Relaxed surfaces of TiGe (Pnma)

Miller indices refer to the conventional cell with roughly a = 6.7 Å, b = 3.7 Å, c = 5.1 Å. A slab's termination, or an adsorbate's site, needn't be the most stable one. Unless it was free, the lattice is the bulk crystal's, which may come from another functional.

A (210) slab (20 Ge and 20 Ti atoms), relaxed in PBEsol:
40
Lattice="5.0756 0 0 0 9.9555 0 0 0 25.3311" pbc="T T F"
Ge 4.257 4.527 7.219
Ge 3.357 9.504 7.219
Ti 3.19 2.064 7.673
Ti 4.423 7.042 7.673
Ge 0.738 2.632 7.763
Ge 1.8 7.609 7.763
Ti 0.687 0.032 8.062
Ti 1.851 5.01 8.062
Ge 4.371 1.716 9.851
Ti 4.365 4.31 9.91
Ge 3.242 6.694 9.851
Ti 3.248 9.287 9.91
Ti 1.9 2.26 10.399
Ti 0.638 7.238 10.399
Ge 1.692 4.829 10.581
Ge 0.846 9.807 10.581
Ge 3.357 3.904 12.307
Ge 4.257 8.882 12.307
Ti 4.394 1.505 12.421
Ti 3.219 6.483 12.421
Ti 0.681 4.5 12.91
Ti 1.857 9.478 12.91
Ge 1.719 2.101 13.024
Ge 0.819 7.079 13.024
Ge 3.383 1.177 14.75
Ge 4.23 6.155 14.75
Ti 3.175 3.745 14.932
Ti 4.438 8.723 14.932
Ti 0.71 1.696 15.422
Ti 1.827 6.674 15.422
Ge 0.704 4.29 15.481
Ge 1.834 9.267 15.481
Ti 3.225 0.996 17.269
Ti 4.389 5.974 17.269
Ge 4.337 3.374 17.568
Ge 3.276 8.352 17.568
Ti 1.886 3.941 17.658
Ti 0.652 8.919 17.658
Ge 0.819 1.479 18.112
Ge 1.719 6.457 18.112

A (001) slab (12 Ge and 12 Ti atoms), relaxed in PBEsol:
24
Lattice="3.7207 0 0 0 6.6135 0 0 0 28.558" pbc="T T F"
Ge 2.791 3.471 7.404
Ti 0.93 5.176 7.575
Ge 2.791 0.348 8.055
Ti 0.93 2.132 8.601
Ti 2.791 4.483 9.886
Ge 0.93 6.288 9.983
Ti 2.791 1.156 10.993
Ge 0.93 2.981 10.971
Ti 0.93 5.431 12.425
Ge 2.791 3.628 12.57
Ge 2.791 0.326 13.441
Ti 0.93 2.121 13.598
Ti 2.791 4.493 14.96
Ge 0.93 6.288 15.117
Ge 0.93 2.986 15.988
Ti 2.791 1.183 16.133
Ge 2.791 3.632 17.587
Ti 0.93 5.457 17.565
Ge 2.791 0.325 18.575
Ti 0.93 2.13 18.672
Ti 2.791 4.481 19.957
Ge 0.93 6.266 20.503
Ti 2.791 1.438 20.983
Ge 0.93 3.142 21.154

A (110) slab (16 Ge and 16 Ti atoms), relaxed in PBEsol:
32
Lattice="5.0756 0 0 0 7.5882 0 0 0 27.2004" pbc="T T F"
Ge 2.012 4.107 7.646
Ti 4.571 3.285 7.726
Ge 4.267 0.817 7.927
Ti 1.877 1.605 8.626
Ti 3.222 6.202 9.042
Ge 0.773 6.866 9.083
Ge 3.27 3.743 9.799
Ti 0.648 4.473 10.08
Ti 4.375 1.519 10.582
Ge 1.694 2.247 11.067
Ge 4.322 6.649 11.3
Ti 1.876 7.349 11.705
Ti 3.218 4.446 12.257
Ge 0.799 5.154 12.6
Ge 3.358 1.949 12.973
Ti 0.689 2.7 13.389
Ti 4.387 7.295 13.811
Ge 1.717 0.457 14.227
Ge 4.277 4.841 14.6
Ti 1.858 5.548 14.943
Ti 3.2 2.645 15.496
Ge 0.754 3.345 15.901
Ge 3.382 0.159 16.133
Ti 0.7 0.887 16.618
Ti 4.428 5.521 17.12
Ge 1.805 6.251 17.401
Ge 4.303 3.129 18.117
Ti 1.853 3.793 18.158
Ti 3.199 0.801 18.574
Ge 0.809 1.589 19.273
Ti 0.504 6.71 19.475
Ge 3.064 5.887 19.554

A (211) slab (20 Ge and 20 Ti atoms), relaxed in PBEsol:
40
Lattice="6.2932 0 0 -1.8937 8.9306 0 0 0 24.7455" pbc="T T F"
Ge 1.275 2.443 7.36
Ti 0.184 0.029 7.644
Ge 4.247 6.362 7.717
Ge 0.335 7.267 7.779
Ge 5.123 2.359 7.972
Ti 3.03 0.761 8.144
Ti 3.185 3.963 8.085
Ti 0.008 4.671 8.536
Ti 2.228 7.015 9.526
Ge 5.258 0.406 9.79
Ti 0.93 2.078 10.062
Ge 4.38 5.332 10.121
Ge 1.928 4.49 10.166
Ti -0.94 7.726 10.182
Ge 2.866 0.496 10.64
Ti 4.108 2.795 10.625
Ti 0.009 5.002 11.768
Ge 1.211 7.275 11.95
Ti 5.028 0.056 12.354
Ge -0.284 2.479 12.354
Ge 2.178 3.283 12.391
Ti 3.159 5.706 12.391
Ge -1.211 7.417 12.795
Ti 1.885 0.76 12.977
Ti 4.079 2.966 14.121
Ge -0.973 5.265 14.105
Ge 3.807 0.43 14.625
Ge -0.035 1.272 14.58
Ti 0.94 6.966 14.564
Ti 0.963 3.684 14.684
Ge 2.929 5.356 14.955
Ti 4.065 7.677 15.22
Ti 1.885 1.091 16.21
Ti 5.157 5.001 16.601
Ti 5.002 1.798 16.66
Ge 3.064 3.402 16.773
Ge -0.335 7.425 16.966
Ge 2.047 8.331 17.029
Ti 1.71 5.733 17.102
Ge 0.619 3.318 17.386
